Relaxed structures: I4/mcm Nb5Si3(100) on Fm-3m HfN(100)

2 cells of Nb5Si3(100) on 10 of HfN(100), with [001] along [01-2]; the film is strained by +0.6% and −0.1% in the plane and +0.0% along its normal. The learned potential PET-MAD placed the film on the substrate, for up to three pairs of terminations. DFT then relaxed up to 6 Å on each side of the interface, with the rest of the substrate held and the rest of the film rigid, and the same atoms of each slab alone.

The interface (60 Hf, 60 N, 60 Nb and 36 Si atoms), relaxed in r2SCAN+rVV10:
216
Lattice="3.192 9.5759 0 -9.5759 3.192 0 0 0 40.96" pbc="T T F"
N -9.569 3.192 6.779
N -6.377 3.192 6.779
N -3.185 3.192 6.779
N 0.007 3.192 6.779
N -6.377 6.384 6.779
N -3.185 6.384 6.779
N 0.007 6.384 6.779
N -6.377 9.576 6.779
N -3.185 9.576 6.779
N 0.007 9.576 6.779
Hf -4.783 1.596 6.98
Hf -1.591 1.596 6.98
Hf -7.975 4.788 6.98
Hf -4.783 4.788 6.98
Hf -1.591 4.788 6.98
Hf -7.975 7.98 6.98
Hf -4.783 7.98 6.98
Hf -1.591 7.98 6.98
Hf 1.601 7.98 6.98
Hf -4.783 11.172 6.98
N -4.784 1.595 9.118
N -1.592 1.595 9.118
Hf -9.574 3.191 9.14
Hf -6.382 3.191 9.14
Hf -3.19 3.191 9.14
Hf 0.002 3.191 9.14
N -7.976 4.787 9.118
N -4.784 4.787 9.118
N -1.592 4.787 9.118
Hf -6.382 6.383 9.14
Hf -3.19 6.383 9.14
Hf 0.002 6.383 9.14
N -7.976 7.979 9.118
N -4.784 7.979 9.118
N -1.592 7.979 9.118
N 1.6 7.979 9.118
Hf -6.382 9.575 9.14
Hf -3.19 9.575 9.14
Hf 0.002 9.575 9.14
N -4.784 11.171 9.118
N 0 0 11.392
Hf -4.788 1.596 11.392
Hf -1.596 1.596 11.392
N -6.384 3.192 11.392
N -3.192 3.192 11.392
N 0 3.192 11.392
Hf -7.98 4.788 11.392
Hf -4.788 4.788 11.392
Hf -1.596 4.788 11.392
Hf 1.596 4.788 11.392
N -6.384 6.384 11.392
N -3.192 6.384 11.392
N 0 6.384 11.392
Hf -4.788 7.98 11.392
Hf -1.596 7.98 11.392
Hf 1.596 7.98 11.392
N -6.384 9.576 11.392
N -3.192 9.576 11.392
N 0 9.576 11.392
Hf -4.788 11.172 11.392
N -1.599 1.591 13.648
N -7.987 4.789 13.626
N -4.787 4.787 13.597
N -1.596 4.788 13.623
N 1.595 4.79 13.597
N -4.782 7.979 13.626
N -1.593 7.986 13.648
N 1.595 7.986 13.642
N -4.788 11.172 13.6
N -1.595 11.166 13.642
Hf -6.392 3.187 13.662
Hf -3.199 3.186 13.66
Hf -0.011 3.192 13.662
Hf -6.384 6.384 13.652
Hf -3.181 6.384 13.662
Hf 0.007 6.39 13.66
Hf -6.376 9.581 13.662
Hf -3.192 9.579 13.661
Hf 0 9.576 13.663
Hf 3.191 9.573 13.66
Hf -4.805 4.775 15.841
Hf -7.964 7.993 15.841
Hf -1.643 1.591 15.934
N -6.403 3.196 15.945
N -0.007 3.183 15.904
Hf -7.992 4.795 15.908
Hf -1.596 4.788 15.893
N -6.384 6.384 15.931
N -3.186 6.394 15.904
Hf -4.776 7.974 15.907
Hf -1.549 7.985 15.934
Hf 1.622 7.981 15.938
N -6.365 9.573 15.945
Hf -4.788 11.172 15.862
Hf -1.622 11.171 15.938
N -0.014 0.021 15.98
N -3.211 3.189 15.953
N 0.019 6.388 15.953
N -3.179 9.556 15.98
N 0 9.576 15.994
N -4.858 4.791 17.983
N -7.91 7.978 17.983
N -4.788 11.172 17.988
N -1.68 1.647 18.149
Hf -0.073 3.272 18.093
N -8.062 4.877 18.133
Hf -3.12 6.305 18.093
N -4.706 7.892 18.133
N -1.512 7.93 18.149
N 1.671 7.974 18.127
N -1.671 11.179 18.127
Hf -6.474 3.248 18.235
N -1.596 4.789 18.166
Hf -6.294 9.521 18.235
Hf -3.33 3.247 18.288
Hf 0.138 6.33 18.287
Hf -6.384 6.384 18.258
Hf 0.005 0.025 18.369
Hf -3.197 9.552 18.369
Hf 0 9.577 18.351
Nb -5.19 1.776 20.35
Nb -1.86 1.989 20.442
Nb -8.62 5.542 20.362
Nb -4.145 7.227 20.363
Nb -1.331 7.59 20.441
Nb 2 7.801 20.35
Nb -1.596 4.789 20.549
Si -4.786 11.173 20.811
Si -6.888 3.775 20.967
Si -6.383 6.385 20.993
Si -5.876 8.996 20.967
Nb 0.001 9.577 21.341
Nb -4.484 4.456 21.658
Nb 1.297 5.122 21.66
Nb -9.482 3.454 21.784
Nb -3.282 9.316 21.785
Si -0.451 3.111 22.511
Si -2.737 6.468 22.511
Si -4.244 1.903 22.729
Si 1.056 7.677 22.73
Nb -7.51 5.386 23.131
Nb -5.255 7.384 23.131
Nb -6.823 2.474 23.187
Nb -5.942 10.296 23.187
Nb -2.719 3.872 23.729
Nb -0.469 5.707 23.729
Nb -2.008 0.937 23.805
Nb -1.179 8.643 23.805
Si -5.19 4.665 24.29
Si -7.574 8.106 24.291
Si -9.124 3.315 24.358
Si -3.64 9.455 24.358
Nb 0.108 2.887 25.175
Nb -3.296 6.692 25.175
Nb -4.883 1.889 25.261
Nb 1.695 7.69 25.261
Si -2.392 2.397 25.975
Nb -7.179 3.99 25.975
Si -1.594 4.79 25.974
Nb -6.382 6.385 25.976
Si -0.796 7.185 25.975
Nb -5.583 8.778 25.975
Si 0.002 9.578 25.974
Nb -4.786 11.172 25.976
Nb -0.698 0.501 26.74
Nb -4.087 4.29 26.74
Nb 0.898 5.289 26.74
Nb -2.491 9.078 26.74
Si -6.004 2.269 27.624
Si -8.355 5.71 27.624
Si -4.408 7.057 27.624
Si -6.759 10.498 27.624
Nb -3.524 1.442 28.173
Nb -1.259 3.347 28.174
Nb -1.928 6.23 28.173
Nb 0.337 8.135 28.174
Nb -8.313 3.038 28.792
Nb -6.047 4.941 28.792
Nb -6.717 7.826 28.792
Nb -4.452 9.729 28.792
Si -1.219 0.673 29.317
Si -3.565 4.116 29.317
Si 0.377 5.461 29.317
Si -1.969 8.904 29.317
Nb -5.465 2.088 30.205
Nb 0.683 2.701 30.204
Nb -3.869 6.876 30.205
Nb 2.279 7.489 30.204
Nb -2.391 2.396 30.957
Si -7.18 3.99 31.014
Nb -1.595 4.79 30.957
Si -6.38 6.385 31.014
Nb -0.795 7.184 30.957
Si -5.584 8.778 31.014
Nb 0.001 9.578 30.957
Si -4.784 11.173 31.014
Nb -0.139 0.313 31.691
Nb -4.643 4.476 31.69
Nb 1.457 5.101 31.691
Nb -3.047 9.264 31.69
Si -4.302 1.706 32.669
Si -0.475 3.088 32.661
Si -2.706 6.494 32.669
Si 1.121 7.876 32.661
Nb -6.778 2.526 33.198
Nb -7.582 5.454 33.199
Nb -5.182 7.314 33.198
Nb -5.986 10.242 33.199
Nb -1.911 0.912 33.622
Nb -2.862 3.894 33.62
Nb -0.315 5.7 33.622
Nb -1.266 8.682 33.62
Si -9.047 3.284 34.224
Si -5.309 4.7 34.225
Si -7.451 8.072 34.224
Si -3.714 9.488 34.225

The strained slab of I4/mcm Nb5Si3(100) alone (60 Nb and 36 Si atoms), relaxed in r2SCAN+rVV10:
96
Lattice="3.192 9.5759 0 -9.5759 3.192 0 0 0 26.88" pbc="T T F"
Nb -5.395 2.067 6.505
Nb 0.62 2.723 6.505
Nb -3.799 6.856 6.505
Nb 2.216 7.511 6.505
Si -7.175 3.991 6.952
Si -6.377 6.386 6.952
Si -5.579 8.779 6.952
Si -4.781 11.174 6.952
Nb -2.387 2.397 7.203
Nb -1.589 4.79 7.202
Nb -0.791 7.185 7.203
Nb 0.007 9.578 7.202
Nb -0.083 0.298 7.833
Nb -4.691 4.494 7.833
Nb 1.513 5.086 7.833
Nb -3.095 9.282 7.833
Si -4.368 1.727 8.801
Si -0.407 3.066 8.801
Si -2.772 6.515 8.801
Si 1.189 7.854 8.801
Nb -6.853 2.554 9.234
Nb -7.498 5.429 9.234
Nb -5.257 7.342 9.234
Nb -5.902 10.217 9.234
Nb -2.068 0.96 9.922
Nb -2.707 3.833 9.921
Nb -0.472 5.748 9.922
Nb -1.111 8.621 9.921
Si -9.151 3.32 10.422
Si -5.2 4.663 10.422
Si -7.555 8.108 10.422
Si -3.604 9.451 10.422
Nb -4.89 1.9 11.349
Nb 0.115 2.892 11.349
Nb -3.294 6.688 11.349
Nb 1.711 7.68 11.349
Si -2.387 2.397 12.101
Nb -7.175 3.991 12.101
Si -1.59 4.79 12.1
Nb -6.378 6.385 12.102
Si -0.791 7.186 12.101
Nb -5.579 8.779 12.101
Si 0.006 9.578 12.1
Nb -4.782 11.173 12.102
Nb -0.694 0.502 12.866
Nb -4.083 4.29 12.866
Nb 0.902 5.29 12.866
Nb -2.487 9.078 12.866
Si -6 2.269 13.75
Si -8.35 5.71 13.75
Si -4.404 7.057 13.75
Si -6.754 10.498 13.75
Nb -3.519 1.443 14.299
Nb -1.255 3.347 14.3
Nb -1.923 6.231 14.299
Nb 0.341 8.135 14.3
Nb -8.308 3.038 14.918
Nb -6.043 4.941 14.918
Nb -6.712 7.826 14.918
Nb -4.447 9.729 14.918
Si -1.215 0.674 15.443
Si -3.56 4.116 15.443
Si 0.381 5.461 15.443
Si -1.964 8.904 15.443
Nb -5.461 2.089 16.331
Nb 0.687 2.701 16.33
Nb -3.865 6.877 16.331
Nb 2.283 7.489 16.33
Nb -2.387 2.396 17.083
Si -7.175 3.99 17.14
Nb -1.59 4.79 17.083
Si -6.376 6.385 17.14
Nb -0.791 7.184 17.083
Si -5.579 8.778 17.14
Nb 0.006 9.578 17.083
Si -4.78 11.173 17.14
Nb -0.135 0.313 17.817
Nb -4.639 4.477 17.816
Nb 1.461 5.101 17.817
Nb -3.043 9.264 17.816
Si -4.298 1.706 18.794
Si -0.471 3.088 18.787
Si -2.702 6.494 18.794
Si 1.125 7.876 18.787
Nb -6.773 2.526 19.324
Nb -7.577 5.454 19.325
Nb -5.177 7.314 19.324
Nb -5.981 10.242 19.325
Nb -1.907 0.912 19.748
Nb -2.857 3.894 19.746
Nb -0.311 5.7 19.748
Nb -1.261 8.682 19.746
Si -9.043 3.284 20.35
Si -5.305 4.7 20.351
Si -7.447 8.072 20.35
Si -3.709 9.488 20.351

The interface (60 Hf, 60 N, 60 Nb and 36 Si atoms), relaxed in r2SCAN+rVV10:
216
Lattice="3.192 9.5759 0 -9.5759 3.192 0 0 0 40.96" pbc="T T F"
N -9.569 3.192 6.659
N -6.377 3.192 6.659
N -3.185 3.192 6.659
N 0.007 3.192 6.659
N -6.377 6.384 6.659
N -3.185 6.384 6.659
N 0.007 6.384 6.659
N -6.377 9.576 6.659
N -3.185 9.576 6.659
N 0.007 9.576 6.659
Hf -4.783 1.596 6.86
Hf -1.591 1.596 6.86
Hf -7.975 4.788 6.86
Hf -4.783 4.788 6.86
Hf -1.591 4.788 6.86
Hf -7.975 7.98 6.86
Hf -4.783 7.98 6.86
Hf -1.591 7.98 6.86
Hf 1.601 7.98 6.86
Hf -4.783 11.172 6.86
N -4.784 1.595 8.998
N -1.592 1.595 8.998
Hf -9.574 3.191 9.019
Hf -6.382 3.191 9.019
Hf -3.19 3.191 9.019
Hf 0.002 3.191 9.019
N -7.976 4.787 8.998
N -4.784 4.787 8.998
N -1.592 4.787 8.998
Hf -6.382 6.383 9.019
Hf -3.19 6.383 9.019
Hf 0.002 6.383 9.019
N -7.976 7.979 8.998
N -4.784 7.979 8.998
N -1.592 7.979 8.998
N 1.6 7.979 8.998
Hf -6.382 9.575 9.019
Hf -3.19 9.575 9.019
Hf 0.002 9.575 9.019
N -4.784 11.171 8.998
N 0 0 11.271
Hf -4.788 1.596 11.271
Hf -1.596 1.596 11.271
N -6.384 3.192 11.271
N -3.192 3.192 11.271
N 0 3.192 11.271
Hf -7.98 4.788 11.271
Hf -4.788 4.788 11.271
Hf -1.596 4.788 11.271
Hf 1.596 4.788 11.271
N -6.384 6.384 11.271
N -3.192 6.384 11.271
N 0 6.384 11.271
Hf -4.788 7.98 11.271
Hf -1.596 7.98 11.271
Hf 1.596 7.98 11.271
N -6.384 9.576 11.271
N -3.192 9.576 11.271
N 0 9.576 11.271
Hf -4.788 11.172 11.271
N -1.602 1.585 13.509
Hf -6.388 3.191 13.543
N -7.977 4.788 13.502
N -4.793 4.789 13.471
N -1.589 4.798 13.49
N 1.592 4.792 13.496
Hf -6.389 6.387 13.538
Hf -3.185 6.383 13.543
Hf 0.004 6.387 13.511
N -4.788 7.986 13.519
N -1.59 7.986 13.517
N 1.589 7.984 13.515
Hf -6.394 9.578 13.543
Hf -3.188 9.58 13.543
Hf -0.001 9.578 13.516
N -4.79 11.168 13.532
N -1.596 11.166 13.518
Hf -0.002 0.003 13.555
Hf -3.184 3.184 13.557
Hf -0.002 3.192 13.561
Hf -4.758 4.785 15.728
Hf -1.613 1.565 15.801
N -6.389 3.179 15.78
N -3.174 3.182 15.837
Hf -8.004 4.788 15.787
Hf -1.567 4.797 15.77
Hf 1.566 4.841 15.76
N -6.383 6.392 15.788
N -3.163 6.399 15.808
N -0.007 6.387 15.772
Hf -4.763 7.989 15.819
Hf -1.535 7.981 15.817
Hf 1.542 7.994 15.822
N -6.401 9.576 15.842
N -3.183 9.574 15.843
N -0.002 9.589 15.786
Hf -1.582 11.138 15.795
Hf -4.832 11.16 15.83
N -0.007 3.188 15.855
N 3.173 9.566 15.893
N -4.734 4.768 17.869
N 1.515 4.845 17.945
N -1.611 1.565 18.013
Hf -6.39 3.233 17.977
N -7.967 4.792 17.977
N -1.553 4.77 17.985
Hf -6.341 6.432 18.015
N -4.739 7.953 17.967
N -1.482 8.018 17.971
N 1.47 7.988 17.993
N -4.854 11.14 17.982
N -4.799 1.602 18.064
Hf -3.211 3.176 18.081
Hf 0.042 3.24 18.113
Hf -3.129 6.294 18.072
Hf -6.507 9.541 18.151
Hf -3.122 9.524 18.176
Hf 3.123 9.589 18.236
Hf -0.05 6.406 18.703
Hf -0.025 9.592 18.75
Nb -7.325 5.016 20.103
Nb -4.67 7.738 20.127
Nb -4.94 10.86 20.162
Nb -5.433 2.096 20.311
Si -2.238 6.748 20.622
Si 2.07 8.029 20.567
Si -3.028 2.373 20.685
Si 0.399 3.352 20.808
Nb -7.319 8.557 21.312
Nb -3.903 4.771 21.472
Nb -2.431 9.324 21.51
Nb -8.954 3.643 21.618
Nb -0.067 7.431 22.003
Si -5.751 6.534 22.147
Nb -0.866 5.061 22.249
Nb 0.78 9.847 22.192
Si -6.338 4.108 22.277
Si -4.894 9.049 22.299
Si -3.929 11.365 22.421
Nb -1.495 2.645 22.537
Nb -4.602 2.28 23.071
Nb -8.081 6.077 23.122
Nb -3.253 7.089 23.053
Nb -6.546 10.85 23.068
Si 1.123 5.73 23.847
Si -2.827 4.389 23.933
Si -1.154 9.098 23.877
Si -0.452 0.783 23.998
Nb -5.291 5.168 24.45
Nb -5.985 8.008 24.45
Nb -7.537 3.252 24.494
Nb -3.656 9.871 24.495
Nb -2.735 1.647 25.114
Nb -0.492 3.589 25.106
Nb -1.162 6.446 25.078
Nb 1.1 8.323 25.078
Si -5.234 2.476 25.645
Si -7.586 5.916 25.646
Si -3.638 7.264 25.645
Si -5.99 10.704 25.646
Nb 0.073 0.706 26.53
Nb -3.317 4.495 26.529
Nb 1.669 5.494 26.53
Nb -1.721 9.283 26.529
Si -1.622 2.602 27.295
Nb -6.41 4.197 27.296
Si -0.824 4.997 27.295
Nb -5.611 6.59 27.295
Si -0.026 7.39 27.295
Nb -4.814 8.984 27.296
Si 0.772 9.785 27.295
Nb -4.015 11.378 27.295
Nb -4.115 2.102 28.061
Nb 0.87 3.101 28.06
Nb -2.519 6.889 28.061
Nb 2.466 7.889 28.06
Si -8.383 3.522 28.945
Si -4.436 4.869 28.945
Si -6.787 8.31 28.945
Si -2.84 9.657 28.945
Nb -1.288 1.163 29.504
Nb -1.953 4.043 29.505
Nb 0.308 5.951 29.504
Nb -0.357 8.831 29.505
Nb -6.061 2.751 30.09
Nb -6.755 5.642 30.089
Nb -4.465 7.539 30.09
Nb -5.159 10.43 30.089
Si -3.592 1.929 30.691
Si 0.351 3.274 30.689
Si -1.996 6.717 30.691
Si 1.947 8.062 30.689
Nb -8.875 3.691 31.466
Nb -3.944 4.707 31.466
Nb -7.279 8.479 31.466
Nb -2.348 9.495 31.466
Si -6.409 4.199 32.242
Si -5.611 6.593 32.24
Si -4.813 8.987 32.242
Si -4.015 11.381 32.24
Nb -1.621 2.602 32.359
Nb -0.821 4.994 32.357
Nb -0.025 7.389 32.359
Nb 0.775 9.782 32.357
Nb -4.747 2.314 33.119
Nb -8.069 6.083 33.12
Nb -3.151 7.102 33.119
Nb -6.473 10.871 33.12
Si -0.309 0.835 33.892
Si -2.937 4.367 33.888
Si 1.287 5.622 33.892
Si -1.341 9.155 33.888
Nb -7.495 3.226 34.332
Nb -5.324 5.166 34.331
Nb -5.899 8.014 34.332
Nb -3.729 9.954 34.331

The strained slab of I4/mcm Nb5Si3(100) alone (60 Nb and 36 Si atoms), relaxed in r2SCAN+rVV10:
96
Lattice="3.192 9.5759 0 -9.5759 3.192 0 0 0 28" pbc="T T F"
Nb -6.076 2.771 6.946
Nb -6.731 5.648 6.947
Nb -4.48 7.559 6.946
Nb -5.135 10.436 6.947
Si -3.709 1.98 7.411
Si 0.477 3.246 7.411
Si -2.113 6.768 7.411
Si 2.073 8.034 7.411
Nb -8.879 3.706 8.152
Nb -3.928 4.714 8.152
Nb -7.283 8.494 8.152
Nb -2.332 9.502 8.152
Nb -1.616 2.614 8.928
Nb -0.817 5.007 8.929
Nb -0.02 7.402 8.928
Nb 0.779 9.795 8.929
Si -6.403 4.209 9.027
Si -5.606 6.603 9.027
Si -4.807 8.997 9.027
Si -4.01 11.391 9.027
Nb -4.751 2.328 9.819
Nb -8.056 6.09 9.82
Nb -3.155 7.116 9.819
Nb -6.46 10.878 9.82
Si -0.441 0.892 10.593
Si -2.791 4.335 10.593
Si 1.155 5.68 10.593
Si -1.195 9.123 10.593
Nb -7.547 3.26 11.195
Nb -5.261 5.159 11.195
Nb -5.951 8.048 11.195
Nb -3.665 9.947 11.195
Nb -2.734 1.656 11.777
Nb -0.497 3.57 11.778
Nb -1.138 6.444 11.777
Nb 1.099 8.358 11.778
Si -5.228 2.488 12.35
Si -3.632 7.276 12.35
Si -7.58 5.928 12.351
Si -5.984 10.716 12.351
Nb 0.079 0.718 13.235
Nb -3.311 4.507 13.234
Nb 1.675 5.506 13.235
Nb -1.715 9.295 13.234
Si -1.616 2.614 13.999
Nb -6.404 4.208 14.001
Si -0.818 5.009 14
Nb -5.605 6.602 14
Si -0.02 7.402 13.999
Nb -4.808 8.996 14.001
Si 0.778 9.797 14
Nb -4.009 11.39 14
Nb -4.109 2.114 14.766
Nb 0.876 3.113 14.765
Nb -2.513 6.901 14.766
Nb 2.472 7.901 14.765
Si -8.377 3.534 15.65
Si -4.43 4.881 15.649
Si -6.781 8.322 15.65
Si -2.834 9.669 15.649
Nb -1.282 1.175 16.209
Nb -1.947 4.055 16.21
Nb 0.314 5.963 16.209
Nb -0.351 8.843 16.21
Nb -6.055 2.763 16.795
Nb -6.749 5.654 16.794
Nb -4.459 7.551 16.795
Nb -5.153 10.442 16.794
Si -3.586 1.941 17.395
Si 0.357 3.285 17.394
Si -1.99 6.729 17.395
Si 1.953 8.073 17.394
Nb -8.869 3.703 18.171
Nb -3.938 4.719 18.171
Nb -7.273 8.491 18.171
Nb -2.342 9.507 18.171
Si -6.403 4.211 18.947
Si -5.605 6.605 18.945
Si -4.807 8.998 18.947
Si -4.009 11.393 18.945
Nb -1.615 2.614 19.064
Nb -0.815 5.006 19.062
Nb -0.019 7.401 19.064
Nb 0.781 9.794 19.062
Nb -4.741 2.326 19.824
Nb -8.063 6.095 19.826
Nb -3.145 7.114 19.824
Nb -6.467 10.883 19.826
Si -0.303 0.847 20.597
Si -2.931 4.379 20.593
Si 1.293 5.634 20.597
Si -1.335 9.167 20.593
Nb -7.489 3.238 21.037
Nb -5.319 5.178 21.036
Nb -5.893 8.026 21.037
Nb -3.723 9.966 21.036

The interface (60 Hf, 60 N, 60 Nb and 36 Si atoms), relaxed in r2SCAN+rVV10:
216
Lattice="3.192 9.5759 0 -9.5759 3.192 0 0 0 40.32" pbc="T T F"
N -9.569 3.192 6.506
N -6.377 3.192 6.506
N -3.185 3.192 6.506
N 0.007 3.192 6.506
N -6.377 6.384 6.506
N -3.185 6.384 6.506
N 0.007 6.384 6.506
N -6.377 9.576 6.506
N -3.185 9.576 6.506
N 0.007 9.576 6.506
Hf -4.783 1.596 6.707
Hf -1.591 1.596 6.707
Hf -7.975 4.788 6.707
Hf -4.783 4.788 6.707
Hf -1.591 4.788 6.707
Hf -7.975 7.98 6.707
Hf -4.783 7.98 6.707
Hf -1.591 7.98 6.707
Hf 1.601 7.98 6.707
Hf -4.783 11.172 6.707
N -4.784 1.595 8.845
N -1.592 1.595 8.845
N -7.976 4.787 8.845
N -4.784 4.787 8.845
N -1.592 4.787 8.845
N -7.976 7.979 8.845
N -4.784 7.979 8.845
N -1.592 7.979 8.845
N 1.6 7.979 8.845
N -4.784 11.171 8.845
Hf -9.574 3.191 8.867
Hf -6.382 3.191 8.867
Hf -3.19 3.191 8.867
Hf 0.002 3.191 8.867
Hf -6.382 6.383 8.867
Hf -3.19 6.383 8.867
Hf 0.002 6.383 8.867
Hf -6.382 9.575 8.867
Hf -3.19 9.575 8.867
Hf 0.002 9.575 8.867
N 0 0 11.118
Hf -4.788 1.596 11.118
Hf -1.596 1.596 11.118
N -6.384 3.192 11.118
N -3.192 3.192 11.118
N 0 3.192 11.118
Hf -7.98 4.788 11.118
Hf -4.788 4.788 11.118
Hf -1.596 4.788 11.118
Hf 1.596 4.788 11.118
N -6.384 6.384 11.118
N -3.192 6.384 11.118
N 0 6.384 11.118
Hf -4.788 7.98 11.118
Hf -1.596 7.98 11.118
Hf 1.596 7.98 11.118
N -6.384 9.576 11.118
N -3.192 9.576 11.118
N 0 9.576 11.118
Hf -4.788 11.172 11.118
N -1.587 1.592 13.311
N -7.982 4.793 13.35
N -1.594 4.8 13.344
N -1.593 7.972 13.333
N -4.785 11.169 13.322
N -1.603 11.171 13.303
Hf -9.574 3.191 13.407
Hf -6.387 3.207 13.392
Hf -3.19 3.199 13.403
Hf 0.006 3.202 13.414
N -4.789 4.793 13.365
N 1.596 4.792 13.38
Hf -6.386 6.387 13.415
Hf -3.199 6.383 13.399
Hf 0.008 6.376 13.386
N -4.788 7.976 13.357
N 1.593 7.971 13.351
Hf -6.387 9.565 13.414
Hf -3.195 9.566 13.371
Hf 0.004 9.567 13.388
Hf -1.604 11.154 15.548
Hf -1.605 1.619 15.569
N -6.388 3.189 15.617
Hf -7.978 4.812 15.624
Hf -4.797 4.834 15.649
Hf -1.577 4.807 15.613
Hf 1.594 7.944 15.624
Hf -4.781 7.98 15.646
Hf -1.594 7.953 15.618
N 0.011 9.563 15.629
Hf -4.777 11.135 15.592
N -3.212 3.206 15.687
N 0.004 3.205 15.721
Hf 1.597 4.796 15.698
N -3.188 6.381 15.699
N 0.014 6.378 15.695
N -6.385 9.56 15.736
N -3.177 9.557 15.673
N -6.38 12.765 15.66
N -6.396 6.396 15.804
N -1.568 7.959 17.738
N -4.763 11.121 17.727
N -1.587 11.157 17.682
N -1.62 1.602 17.767
Hf -6.399 3.215 17.83
N -1.612 4.814 17.798
N -4.693 8 17.848
Hf 0.041 9.61 17.84
Hf -0.016 0.007 17.868
Hf -3.259 3.123 17.915
N -7.998 4.767 17.925
N -4.822 4.807 17.936
N 1.625 7.991 17.916
Hf -0.086 3.152 17.979
N 1.584 4.835 17.985
Hf -3.145 6.383 18.02
Hf -6.309 9.636 18.017
Hf -3.073 9.661 18.19
Hf -6.473 6.361 18.289
Hf 0.024 6.437 18.506
Si -1.91 4.601 19.809
Si -4.628 7.804 19.883
Si -6.292 2.462 20.226
Si -0.773 8.838 20.206
Nb -8.317 4.189 20.306
Nb -4.665 4.721 20.332
Nb 1.826 8.347 20.329
Nb -7.023 8.669 20.644
Nb 0.363 3.67 20.74
Nb -3.79 2.03 21.104
Nb -2.34 6.888 21.061
Nb -3.002 9.704 21.19
Si -1.221 1.411 21.505
Si -5.411 10.808 21.509
Si -6.836 5.994 21.566
Si 0.225 6.315 21.569
Nb -1.704 4.142 22.485
Nb -6.676 3.202 22.575
Nb -5.071 7.965 22.552
Nb -0.034 8.955 22.605
Si -4.179 3.648 23.18
Si -3.396 6.029 23.242
Nb 3.046 9.279 23.249
Nb 0.669 2.095 23.278
Nb 1.432 4.499 23.291
Nb 2.232 6.889 23.277
Si -2.545 8.394 23.327
Si -1.782 10.832 23.285
Nb -2.456 1.779 24.058
Nb -5.835 5.55 24.07
Nb -0.867 6.518 24.07
Nb -4.27 10.332 24.058
Si -7.78 3.526 24.944
Si -0.546 3.786 24.911
Si -6.171 8.343 24.939
Si 1.081 8.595 24.95
Nb -5.286 2.71 25.472
Nb -3.021 4.615 25.473
Nb -3.69 7.498 25.472
Nb -1.425 9.403 25.473
Nb -0.499 1.114 26.091
Nb 1.097 5.902 26.091
Nb -7.809 6.209 26.091
Nb -6.213 10.997 26.091
Si -2.978 1.942 26.639
Si -5.329 5.382 26.641
Si -1.382 6.73 26.639
Si -3.733 10.17 26.641
Nb -7.247 3.364 27.525
Nb -1.061 3.962 27.524
Nb -5.651 8.152 27.525
Nb 0.535 8.749 27.524
Si 0.634 2.068 28.289
Nb -4.154 3.663 28.291
Si 1.433 4.463 28.29
Nb -3.355 6.056 28.29
Si 2.23 6.856 28.289
Nb -2.558 8.451 28.291
Si 3.029 9.251 28.29
Nb -1.759 10.844 28.29
Nb -1.859 1.568 29.055
Nb -6.45 5.759 29.055
Nb -0.263 6.356 29.055
Nb -4.854 10.547 29.055
Si -2.189 4.334 29.949
Si -0.593 9.122 29.949
Si -6.118 2.985 29.95
Si -4.522 7.773 29.95
Nb 0.303 3.509 30.464
Nb -8.605 3.819 30.462
Nb 1.899 8.297 30.464
Nb -7.009 8.607 30.462
Nb -3.832 2.225 31.15
Nb -2.236 7.013 31.15
Nb -4.474 5.099 31.151
Nb -2.878 9.887 31.151
Si -1.333 1.393 31.596
Si -6.969 5.935 31.596
Si 0.263 6.181 31.596
Si -5.373 10.723 31.596
Nb -6.632 3.162 32.536
Nb -1.667 4.165 32.533
Nb -5.036 7.95 32.536
Nb -0.071 8.953 32.533
Nb 0.637 2.07 33.221
Nb 1.438 4.465 33.224
Nb 2.233 6.858 33.221
Nb 3.034 9.253 33.224
Si -4.148 3.663 33.449
Si -3.354 6.055 33.446
Si -2.552 8.451 33.449
Si -1.758 10.843 33.446
Nb -2.345 1.727 33.87
Nb -5.958 5.595 33.871
Nb -0.749 6.515 33.87
Nb -4.362 10.383 33.871
